Relaxed point defects in Cu2AlGaS4 (I-4)

Each is one defect in a periodic cell, named by the atoms that it adds and removes. Nearby atoms may have rearranged, and its site needn't be the most stable one. Unless it was free, the lattice is the bulk crystal's, which may come from another functional.

Ga in place of one Cu atom (Al6Cu11Ga7S24, charge +2), loosely relaxed in r2SCAN:
48
Lattice="2.6538 -7.9613 -5.245 2.6538 7.9613 -5.245 7.9613 -2.6538 5.245" pbc="T T T"
Cu 5.3 -2.66 -7.872
Ga 5.307 2.648 -7.87
Ga 8.004 -0.05 -7.806
S 3.98 -3.989 -6.552
S 3.995 1.315 -6.551
S 6.615 -1.328 -6.546
Al 5.343 -5.255 -5.3
Al 10.6 -0.06 -5.291
Cu 2.665 -2.653 -5.242
Cu 7.968 -2.662 -5.244
Cu 13.257 -2.652 -5.244
Al 5.357 -0.023 -5.209
Cu 7.961 2.631 -5.236
Al 5.248 5.333 -5.198
S 11.93 -4.001 -3.955
S 3.989 -1.307 -3.952
S 3.997 -6.616 -3.948
S 6.631 -4.002 -3.937
S 9.297 -1.311 -3.944
S 6.617 1.322 -3.934
S 3.984 3.977 -3.94
Ga 10.573 -2.708 -2.684
Ga 5.354 -2.613 -2.68
Cu 7.984 -5.315 -2.618
Cu 2.651 0.014 -2.629
Cu 7.942 -0.01 -2.613
Ga 5.302 2.654 -2.603
Ga 10.553 2.706 -2.561
Cu 7.96 5.297 -2.63
S 9.291 -9.284 -1.322
S 6.659 -6.645 -1.294
S 3.959 -3.972 -1.303
S 9.29 -3.972 -1.293
S 1.343 -1.326 -1.302
S 6.626 -1.348 -1.292
S 3.96 1.333 -1.298
S 9.27 1.326 -1.307
S 6.647 3.967 -1.305
Al 7.969 -2.647 -0.01
Cu 5.307 0.012 0.005
Cu 10.61 0.011 0.001
Al 7.949 2.644 -0.01
S 9.274 -6.647 1.309
S 6.65 -3.977 1.274
S 3.961 -1.333 1.292
S 9.277 -1.337 1.288
S 6.648 1.337 1.292
Ga 7.965 0.008 2.598

Al in place of one S atom (Al7Cu12Ga6S23, charge +1), relaxed in r2SCAN:
48
Lattice="2.6538 -7.9613 -5.245 2.6538 7.9613 -5.245 7.9613 -2.6538 5.245" pbc="T T T"
Cu 5.469 -2.585 -7.948
Ga 7.797 -0.086 -7.794
Cu 5.056 2.823 -7.657
S 4.009 -3.843 -6.731
S 4.076 1.182 -6.552
S 6.689 -1.493 -6.37
Al 5.236 -5.175 -5.413
Cu 2.711 -2.649 -5.284
Cu 2.765 2.608 -5.302
Al 5.395 -0.105 -5.183
Cu 8.084 -2.808 -5.14
Al 3.726 -6.651 -3.989
S 11.975 -4.008 -3.967
S 4.068 3.967 -3.981
S 6.601 -4.081 -3.938
S 4.002 -1.341 -3.918
S 9.363 -1.344 -3.932
S 6.669 1.285 -3.937
Cu 7.975 -5.376 -2.623
Ga 5.349 -2.686 -2.648
Ga 10.621 -2.71 -2.633
Cu 2.701 0.039 -2.625
Cu 8.003 -0.033 -2.61
Ga 5.36 2.631 -2.631
S 9.319 -9.168 -1.362
S 6.642 -6.705 -1.31
S 4.008 -3.996 -1.299
S 9.278 -3.996 -1.329
S 6.648 -1.354 -1.308
S 1.407 -1.329 -1.299
S 9.365 1.311 -1.329
S 3.983 1.385 -1.307
S 6.726 3.937 -1.321
Cu 10.342 5.133 -0.304
Al 7.944 -7.951 -0.011
Cu 5.359 -5.347 0
Al 2.734 -2.647 0.036
Al 7.994 -2.649 -0.037
Cu 5.278 -0.025 -0.021
Al 8.014 2.604 -0.049
S 6.665 1.336 1.229
S 9.316 -6.631 1.252
S 6.697 -3.969 1.278
S 9.327 -1.339 1.252
S 3.99 -1.337 1.351
Ga 8.035 0.066 2.517
Ga 8 -5.288 2.61
Cu 5.388 -2.645 2.631

Al in place of one S atom (Al7Cu12Ga6S23, charge +3), relaxed in r2SCAN:
48
Lattice="2.6538 -7.9613 -5.245 2.6538 7.9613 -5.245 7.9613 -2.6538 5.245" pbc="T T T"
Cu 5.347 -2.673 -7.859
Ga 7.986 -0.086 -7.782
Cu 5.025 2.875 -7.63
S 3.966 -3.949 -6.573
S 4.034 1.225 -6.569
S 6.642 -1.394 -6.492
Al 5.436 -5.161 -5.413
Cu 2.737 2.639 -5.302
Cu 8.003 -2.714 -5.209
Al 5.365 -0.036 -5.188
Al 10.593 0.027 -5.234
Al 5.333 5.311 -5.203
S 9.316 -1.312 -3.952
Al 3.492 -6.637 -3.91
S 6.618 -3.996 -3.916
S 11.935 -4.036 -3.899
S 3.993 -1.31 -3.943
S 6.665 1.314 -3.947
S 4.026 3.975 -3.944
Cu 7.958 -5.33 -2.641
Ga 10.562 -2.68 -2.634
Ga 5.305 -2.614 -2.617
Cu 2.672 0.032 -2.638
Cu 7.98 -0.002 -2.616
Ga 5.364 2.645 -2.639
S 9.314 -9.199 -1.305
S 6.644 -6.642 -1.311
S 3.989 -3.968 -1.288
S 9.261 -3.977 -1.319
S 1.387 -1.308 -1.286
S 6.649 -1.324 -1.309
S 4 1.337 -1.318
S 9.329 1.328 -1.322
S 6.686 3.964 -1.302
Cu 10.328 5.088 -0.229
Cu 5.34 -5.311 0.001
Cu 10.62 -5.259 -0.032
Al 7.977 -2.626 -0.028
Cu 5.305 -0.013 0.001
Al 7.978 2.603 -0.036
S 9.296 -6.594 1.267
S 6.669 -3.945 1.28
S 4.002 -1.325 1.328
S 9.327 -1.328 1.254
S 6.657 1.34 1.281
Ga 8.02 0.021 2.532
Ga 7.955 -5.257 2.635
Cu 5.369 -2.638 2.639

Al in place of one S atom (Al7Cu12Ga6S23, charge -1), relaxed in r2SCAN:
48
Lattice="2.6538 -7.9613 -5.245 2.6538 7.9613 -5.245 7.9613 -2.6538 5.245" pbc="T T T"
Cu 5.428 -2.577 -7.907
Cu 4.972 2.731 -7.65
S 4.048 -3.895 -6.661
S 6.708 -1.383 -6.459
S 3.95 1.193 -6.413
Al 5.309 -5.275 -5.264
Cu 2.733 -2.659 -5.263
Cu 8.073 -2.67 -5.188
Al 5.389 -0.101 -5.216
Cu 2.654 2.676 -5.234
Al 3.639 -6.578 -3.987
S 11.867 -4.074 -3.951
S 6.661 1.297 -3.962
S 4.042 4.001 -3.992
S 6.706 -3.985 -3.942
S 4.027 -1.335 -3.896
S 9.403 -1.318 -3.917
Ga 5.333 2.638 -2.666
Ga 5.23 -7.793 -2.648
Cu 7.974 -5.338 -2.593
Ga 5.358 -2.715 -2.647
Ga 10.64 -2.704 -2.606
Cu 2.667 0.016 -2.6
Cu 7.992 -0.026 -2.633
S 9.224 -9.229 -1.422
S 3.964 -4.022 -1.342
S 9.287 -3.982 -1.281
S 6.661 -1.363 -1.315
S 1.31 -1.285 -1.261
S 9.294 1.348 -1.318
S 4.012 1.379 -1.344
S 6.67 3.951 -1.336
S 6.733 -6.672 -1.221
Cu 10.327 5.231 -0.112
Al 8.045 -7.957 0.028
Cu 5.344 -5.319 -0.021
Al 2.689 -2.633 -0.025
Al 7.985 -2.639 -0.011
Cu 5.287 -0.025 -0.045
Al 7.92 2.611 -0.026
S 9.291 -6.563 1.327
S 6.651 -3.94 1.271
S 3.939 -1.327 1.266
S 9.274 -1.327 1.306
S 6.623 1.309 1.263
Cu 5.255 -2.647 2.547
Ga 7.947 -5.237 2.628
Ga 7.994 0.063 2.614

Al in place of one S atom (Al7Cu12Ga6S23, charge -3), relaxed in r2SCAN:
48
Lattice="2.6538 -7.9613 -5.245 2.6538 7.9613 -5.245 7.9613 -2.6538 5.245" pbc="T T T"
Cu 5.491 -2.682 -8.012
Ga 7.935 0.012 -7.85
S 3.974 -3.792 -6.678
S 4.165 1.242 -6.626
S 6.702 -1.496 -6.49
Cu 2.779 2.586 -5.355
Cu 8.174 -2.725 -5.251
Al 5.469 -0.06 -5.299
Cu 2.719 -2.551 -5.201
Al 5.263 5.265 -5.206
Al 4.998 -4.818 -4.913
Al 3.831 -6.939 -4.199
S 6.825 1.241 -4.142
S 11.884 -4.154 -3.988
S 9.457 -1.346 -3.961
S 4.069 3.864 -4.004
S 4.04 -1.187 -3.878
S 6.731 -3.81 -3.843
Cu 3.283 -4.831 -3.231
Ga 10.767 -2.681 -2.657
Cu 7.992 -0.065 -2.7
Ga 10.605 2.594 -2.661
Cu 7.944 5.105 -2.653
Cu 8.017 -5.267 -2.594
Ga 5.376 -2.525 -2.552
Cu 2.712 0.167 -2.503
Ga 5.104 1.998 -2.436
S 9.237 -9.301 -1.491
S 1.3 -1.433 -1.369
S 6.642 3.811 -1.361
S 6.803 -6.709 -1.301
S 4.039 -3.888 -1.308
S 9.319 -3.868 -1.299
S 9.292 1.273 -1.344
S 6.659 -1.212 -1.204
S 3.113 1.211 -0.471
Cu 10.343 5.096 -0.205
Al 8.082 -8.015 -0.052
Cu 5.418 -5.302 -0.134
Al 7.918 2.587 -0.073
Al 8.007 -2.579 0.012
Cu 5.094 0.068 0.052
S 9.294 -6.628 1.249
S 6.724 -3.984 1.225
S 9.323 -1.277 1.298
S 6.605 1.317 1.267
S 3.966 -1.496 1.352
Ga 7.98 0.06 2.612

Al in place of one S atom (Al7Cu12Ga6S23, charge +2, atomic moments summing to 0.6 μB), relaxed in r2SCAN:
48
Lattice="2.6538 -7.9613 -5.245 2.6538 7.9613 -5.245 7.9613 -2.6538 5.245" pbc="T T T"
Cu 5.419 -2.635 -7.915
Ga 7.904 -0.083 -7.797
Cu 5.052 2.83 -7.654
S 3.995 -3.899 -6.665
S 4.068 1.191 -6.561
S 6.679 -1.454 -6.437
Al 5.33 -5.186 -5.413
Cu 2.69 -2.635 -5.288
Cu 2.762 2.612 -5.308
Cu 8.052 -2.772 -5.18
Al 5.392 -0.084 -5.188
Al 3.645 -6.652 -3.956
S 4.058 3.962 -3.97
S 6.614 -4.046 -3.938
S 11.965 -4.028 -3.94
S 4.003 -1.336 -3.936
S 9.351 -1.339 -3.945
S 6.676 1.289 -3.944
Cu 7.971 -5.361 -2.645
Ga 5.332 -2.66 -2.637
Ga 10.604 -2.705 -2.633
Cu 2.696 0.029 -2.637
Cu 8.003 -0.027 -2.616
Ga 5.368 2.628 -2.639
S 9.332 -9.189 -1.338
S 6.656 -6.682 -1.316
S 4.006 -3.995 -1.299
S 9.275 -3.995 -1.333
S 1.408 -1.329 -1.298
S 6.655 -1.348 -1.315
S 9.36 1.311 -1.33
S 3.998 1.355 -1.315
S 6.716 3.942 -1.32
Cu 10.349 5.108 -0.27
Al 8.008 2.596 -0.051
Al 7.952 -7.955 -0.005
Cu 5.359 -5.34 -0.002
Al 2.72 -2.657 0.034
Al 7.992 -2.647 -0.04
Cu 5.297 -0.029 -0.013
S 9.336 -1.344 1.245
S 6.672 1.33 1.245
S 9.317 -6.626 1.252
S 6.694 -3.966 1.275
S 4.005 -1.339 1.34
Ga 8.04 0.037 2.514
Ga 7.99 -5.284 2.614
Cu 5.395 -2.646 2.634

Al in place of one S atom (Al7Cu12Ga6S23, charge -2, atomic moments summing to 0.5 μB), relaxed in r2SCAN:
48
Lattice="2.6538 -7.9613 -5.245 2.6538 7.9613 -5.245 7.9613 -2.6538 5.245" pbc="T T T"
Cu 5.509 -2.671 -8.006
Ga 7.899 -0.142 -7.863
S 3.964 -3.759 -6.684
S 4.182 1.274 -6.649
S 6.693 -1.511 -6.441
Al 5.458 -0.031 -5.288
Cu 2.803 2.599 -5.343
Cu 8.177 -2.751 -5.214
Cu 2.706 -2.537 -5.193
Al 5.309 5.207 -5.19
Al 4.949 -4.822 -4.948
Al 3.88 -6.994 -4.23
S 6.814 1.264 -4.123
S 11.927 -4.103 -3.956
S 9.43 -1.33 -3.954
S 4.088 3.853 -3.966
S 6.676 -3.84 -3.859
S 4.036 -1.176 -3.88
Cu 3.215 -4.936 -3.237
Cu 7.982 -0.039 -2.682
Ga 10.596 2.585 -2.66
Cu 7.99 -5.268 -2.598
Ga 10.742 -2.647 -2.636
Ga 5.372 -2.513 -2.555
Cu 8.059 5.168 -2.591
Cu 2.677 0.132 -2.526
Ga 5.185 2.043 -2.374
S 9.304 -9.23 -1.412
S 6.717 -6.732 -1.376
S 4.037 -3.918 -1.355
S 1.342 -1.474 -1.363
S 9.304 -3.87 -1.313
S 9.305 1.276 -1.324
S 6.708 3.869 -1.344
S 6.651 -1.211 -1.204
S 3.052 1.184 -0.493
Cu 10.308 5.018 -0.317
Al 8.005 -7.968 -0.059
Cu 5.413 -5.301 -0.14
Al 7.956 2.617 -0.06
Al 8.003 -2.576 0.01
Cu 5.089 0.09 0.031
S 9.272 -6.623 1.231
S 6.725 -3.989 1.224
S 4.022 -1.519 1.349
S 9.325 -1.27 1.295
S 6.611 1.35 1.255
Ga 7.999 0.099 2.582

Al in place of one Cu atom (Al7Cu11Ga6S24, charge +2), loosely relaxed in r2SCAN:
48
Lattice="2.6538 -7.9613 -5.245 2.6538 7.9613 -5.245 7.9613 -2.6538 5.245" pbc="T T T"
Cu 5.299 -2.662 -7.872
Al 5.303 2.651 -7.868
Ga 8.004 -0.052 -7.804
S 3.982 -3.993 -6.552
S 4.015 1.317 -6.567
S 6.617 -1.332 -6.545
Al 5.345 -5.255 -5.297
Al 10.6 -0.06 -5.289
Cu 2.674 -2.661 -5.236
Cu 7.969 -2.665 -5.244
Cu 13.251 -2.64 -5.234
Al 5.359 -0.024 -5.209
Cu 7.954 2.628 -5.243
Al 5.242 5.336 -5.201
S 11.93 -4.001 -3.954
S 3.99 -1.304 -3.95
S 3.993 -6.594 -3.926
S 6.634 -4.003 -3.934
S 9.296 -1.314 -3.943
S 6.616 1.322 -3.932
S 3.984 3.978 -3.941
Ga 10.572 -2.711 -2.683
Ga 5.355 -2.613 -2.682
Cu 7.988 -5.317 -2.615
Cu 2.648 0.017 -2.628
Cu 7.94 -0.011 -2.612
Ga 5.302 2.655 -2.603
Ga 10.552 2.71 -2.561
S 9.289 -9.283 -1.325
S 6.659 -6.646 -1.294
S 3.937 -3.974 -1.319
S 9.295 -3.975 -1.289
S 6.626 -1.351 -1.293
S 1.336 -1.318 -1.299
S 3.96 1.334 -1.297
S 9.27 1.326 -1.309
S 6.649 3.966 -1.307
Al 7.971 -2.649 -0.012
Cu 5.308 0.01 0.004
Cu 10.616 0.014 -0.006
Al 7.95 2.643 -0.011
S 9.279 -6.664 1.324
S 6.649 -3.979 1.268
S 3.957 -1.332 1.289
S 9.279 -1.336 1.284
S 6.649 1.336 1.291
Cu 5.306 -2.664 2.609
Ga 7.966 0.007 2.596

Al in place of one Cu atom (Al7Cu11Ga6S24, charge +1, atomic moments summing to 0.6 μB), loosely relaxed in r2SCAN:
48
Lattice="2.6538 -7.9613 -5.245 2.6538 7.9613 -5.245 7.9613 -2.6538 5.245" pbc="T T T"
Cu 5.318 -2.644 -7.864
S 3.982 -3.984 -6.572
S 4.029 1.325 -6.579
S 6.621 -1.338 -6.511
Al 5.297 -5.26 -5.275
Al 10.64 -0.044 -5.261
Cu 7.949 2.625 -5.267
Cu 2.659 2.679 -5.255
Cu 2.678 -2.661 -5.24
Cu 7.965 -2.668 -5.215
Cu 13.245 -2.641 -5.215
Al 5.365 -0.024 -5.214
Al 5.276 5.321 -5.221
S 3.983 -6.594 -3.919
S 6.621 -4.021 -3.927
S 11.922 -4.001 -3.939
S 3.977 -1.288 -3.949
S 9.311 -1.308 -3.941
S 6.608 1.341 -3.931
S 3.995 3.988 -3.941
Al 2.649 -5.31 -2.701
Ga 10.57 -2.702 -2.669
Ga 5.339 -2.619 -2.693
Ga 5.404 -8.065 -2.629
Cu 7.976 -5.331 -2.593
Cu 2.63 0.015 -2.611
Cu 7.964 0.022 -2.629
Ga 5.289 2.66 -2.591
Ga 10.525 2.756 -2.607
Cu 7.962 5.271 -2.567
S 3.929 -3.995 -1.359
S 9.295 -9.288 -1.318
S 6.684 -6.67 -1.257
S 9.282 -3.965 -1.278
S 1.338 -1.315 -1.263
S 6.638 -1.334 -1.343
S 3.943 1.344 -1.281
S 9.264 1.346 -1.29
S 6.637 3.953 -1.275
Al 7.938 -2.633 -0.019
Cu 5.314 -0.001 -0.016
Al 7.949 2.634 0.009
S 6.579 -3.916 1.24
S 4.064 -1.445 1.246
S 9.278 -6.642 1.343
S 9.273 -1.339 1.276
S 6.635 1.33 1.299
Ga 7.962 -0.002 2.597

One Cu vacancy (Al16Cu31Ga16S64, charge -1), relaxed in r2SCAN:
127
Lattice="0 -10.6151 -10.49 -10.6151 0 -10.49 10.6151 0 -10.49" pbc="T T T"
S -1.321 -9.314 -27.538
S -4.005 -9.294 -24.926
S 1.306 -9.303 -24.932
S -1.307 -6.626 -24.929
Cu -2.653 -10.612 -23.613
Ga -5.318 -7.969 -23.591
Ga 0.004 -7.962 -23.61
S -6.654 -9.267 -22.275
S -1.339 -9.265 -22.28
S 3.968 -9.268 -22.279
S -3.965 -6.654 -22.284
S 1.34 -6.655 -22.279
S -1.348 -3.954 -22.282
Cu 0.002 -10.613 -20.984
Cu 5.32 -10.61 -20.981
Al -2.655 -7.957 -20.978
Al 2.658 -7.959 -20.98
Cu -0.001 -5.298 -20.988
Al -7.982 -7.98 -20.947
Al -2.63 -2.634 -20.946
S -9.282 -9.304 -19.717
S -3.958 -9.278 -19.679
S 1.351 -9.276 -19.677
S 6.662 -9.268 -19.676
S -6.646 -6.636 -19.684
S -1.347 -6.644 -19.679
S 3.961 -6.646 -19.675
S -3.966 -3.977 -19.682
S 1.348 -3.961 -19.685
S -1.328 -1.311 -19.719
Ga -7.982 -10.578 -18.399
Cu -10.59 -7.989 -18.393
Cu -5.307 -7.957 -18.364
Cu 0.003 -7.959 -18.359
Cu 5.312 -7.963 -18.362
Ga -7.958 -5.318 -18.356
Ga -2.653 -5.295 -18.357
Ga 2.647 -5.294 -18.371
Cu -0.019 -2.625 -18.393
Ga -2.629 -0.038 -18.399
Ga -2.652 -10.612 -18.349
S -6.615 -9.311 -17.035
S -1.308 -9.309 -17.028
S 3.993 -9.303 -17.028
S -9.307 -6.617 -17.038
S -3.989 -6.611 -17.033
S 1.319 -6.607 -17.035
S 6.623 -6.61 -17.035
S -6.624 -4.001 -17.032
S -1.305 -3.995 -17.038
S 3.995 -4.002 -17.035
S -3.997 -1.301 -17.034
S 1.324 -1.3 -17.046
Al 0.002 0 -15.76
Al -5.307 -10.61 -15.735
Cu -7.959 -7.962 -15.747
Cu -2.65 -7.96 -15.732
Cu 2.648 -7.959 -15.731
Cu 7.966 -7.968 -15.748
Al -10.61 -5.305 -15.733
Al -5.306 -5.306 -15.735
Al -0.004 -5.308 -15.734
Al 5.309 -5.306 -15.735
Cu -2.65 -2.649 -15.746
Cu 2.657 -2.644 -15.748
Al -5.306 -0.003 -15.734
S -3.995 -9.306 -14.431
S 1.301 -9.288 -14.425
S -6.609 -6.627 -14.436
S -1.299 -6.621 -14.432
S 4.006 -6.622 -14.433
S -9.311 -3.994 -14.434
S -4.002 -3.987 -14.438
S 1.31 -3.987 -14.441
S 6.612 -3.99 -14.434
S -6.618 -1.307 -14.429
S -1.303 -1.31 -14.439
S 4.007 -1.319 -14.434
Cu -2.624 -10.593 -13.089
Ga -5.295 -7.962 -13.111
Ga -0.034 -7.986 -13.068
Cu -7.956 -5.306 -13.12
Cu -2.655 -5.307 -13.12
Cu 2.652 -5.307 -13.121
Cu 7.966 -5.304 -13.121
Ga -5.317 -2.653 -13.113
Ga 0.001 -2.652 -13.12
Ga -10.576 -2.629 -13.069
Ga 5.322 -2.644 -13.1
Cu -7.99 -0.019 -13.09
Cu 2.657 0.001 -13.123
S 1.35 -6.657 -11.792
S -3.973 -6.648 -11.787
S -6.639 -3.964 -11.786
S -1.336 -3.958 -11.79
S 3.967 -3.957 -11.793
S -3.966 -1.345 -11.791
S 1.342 -1.347 -11.79
S 6.657 -1.346 -11.784
S -1.307 -9.291 -11.75
S -9.308 -1.322 -11.749
Al -2.632 -7.986 -10.524
Cu -5.305 -5.306 -10.488
Cu 0.005 -5.314 -10.496
Cu 5.31 -5.306 -10.501
Al -2.656 -2.655 -10.491
Al 2.657 -2.655 -10.487
Al -7.983 -2.628 -10.525
Cu -5.314 -0.001 -10.493
S -1.346 -6.654 -9.197
S -3.958 -3.967 -9.185
S 1.349 -3.969 -9.186
S -6.659 -1.346 -9.189
S -1.349 -1.337 -9.189
S 3.96 -1.334 -9.189
Ga -2.643 -5.32 -7.881
Cu 0 -2.653 -7.869
Cu 5.31 -2.654 -7.872
Cu -5.308 -2.649 -7.873
Ga 2.656 0 -7.858
S -1.317 -4.006 -6.545
S -3.99 -1.309 -6.539
S 1.31 -1.303 -6.538
Cu -2.645 -2.653 -5.242
Cu 2.654 -2.651 -5.242
Al 0 0.001 -5.218
S -1.299 -1.326 -3.932
